Relaxed crystal structures

BiMnO3 (Cc), relaxed in r2SCAN+U:
{"group": "Ia", "cell": {"a": 5.644, "b": 5.647, "c": 7.818, "beta": 88.74}, "sites": [["Bi", "4a", 0.335, 0.247, 0.043], ["Mn", "4a", 0.7694, 0.2511, 0.2629], ["O", "4a", 0.2335, 0.6831, 0.0111], ["O", "4a", 0.0171, 0.0237, 0.2132], ["O", "4a", 0.9781, 0.9478, 0.7846]]}
